Relaxed point defects in Ag2HgGeSe2S2 (C2)

Each is one defect in a periodic cell, named by the atoms that it adds and removes. Nearby atoms may have rearranged, and its site needn't be the most stable one. Unless it was free, the lattice is the bulk crystal's, which may come from another functional.

One Se vacancy (Ag16Ge8Hg8S16Se15), relaxed in r2SCAN+rVV10:
63
Lattice="5.0442 0 -10.3666 -10.4556 0 -5.2952 2.8893 11.3735 20.8451" pbc="T T T"
Ag -2.739 0.061 -14.173
Ge -6.413 0.132 -12.823
Ag -5.592 0.48 -9.618
S -1 1.455 -8.551
Ge -2.777 2.646 -7.93
S -4.565 1.424 -7.383
Ag 0.153 0.122 -6.789
Ag 5.458 2.212 -6.382
Se -8.382 1.278 -6.094
Se -1.945 4.007 -6.146
Hg -3.904 5.519 -5.188
Hg 2.923 2.495 -5.088
Se 0.589 1.319 -4.416
Se -6.014 4.148 -4.369
Ag -1.503 2.869 -3.739
S -3.556 1.475 -3.33
S 3.094 4.411 -3.211
Ge -5.288 2.71 -2.615
Ge 1.291 5.566 -2.575
S -7.154 1.631 -2.004
S -0.508 4.365 -1.978
Ag -2.631 5.724 -1.687
Ag -2.36 0.147 -1.584
Ag 4.057 3 -1.383
Se -4.408 3.981 -0.792
Hg -0.039 2.722 -0.023
Hg -6.52 5.407 -0.049
Se -8.645 3.856 0.524
Se -1.993 6.777 0.774
Se -1.981 1.18 0.877
Ag -3.917 8.531 1.399
Ag 2.34 5.679 1.636
Ag -3.939 2.805 1.656
S 0.463 4.142 2.208
Ge -1.261 5.506 2.662
S -2.926 10.026 3.169
S 3.548 7.172 3.28
S -2.971 4.286 3.402
Ag 1.488 8.544 3.472
Ag -4.974 5.778 3.78
Se -0.48 7.001 4.358
Hg -2.534 8.455 5.295
Se 1.93 9.642 5.957
Se -4.613 7.006 6.078
Ag 0.142 5.753 6.609
S 4.499 7.108 7.185
S -1.924 10.123 7.23
Ge 2.76 8.38 7.805
S 1.007 7.159 8.455
S -5.3 10.172 8.542
Ag -1.007 8.556 8.918
Se -2.965 6.863 9.631
Se 3.544 9.816 9.552
Hg 1.373 11.181 10.224
Hg -5.027 8.368 10.45
Se -0.714 9.852 11.21
Ag 4.002 8.943 12.027
S -4.413 10.216 12.24
S 2 7.374 12.303
Ge -6.246 11.32 12.936
Ge 0.182 8.491 12.994
Se 1.022 9.823 14.788
Hg -1.147 11.198 15.481
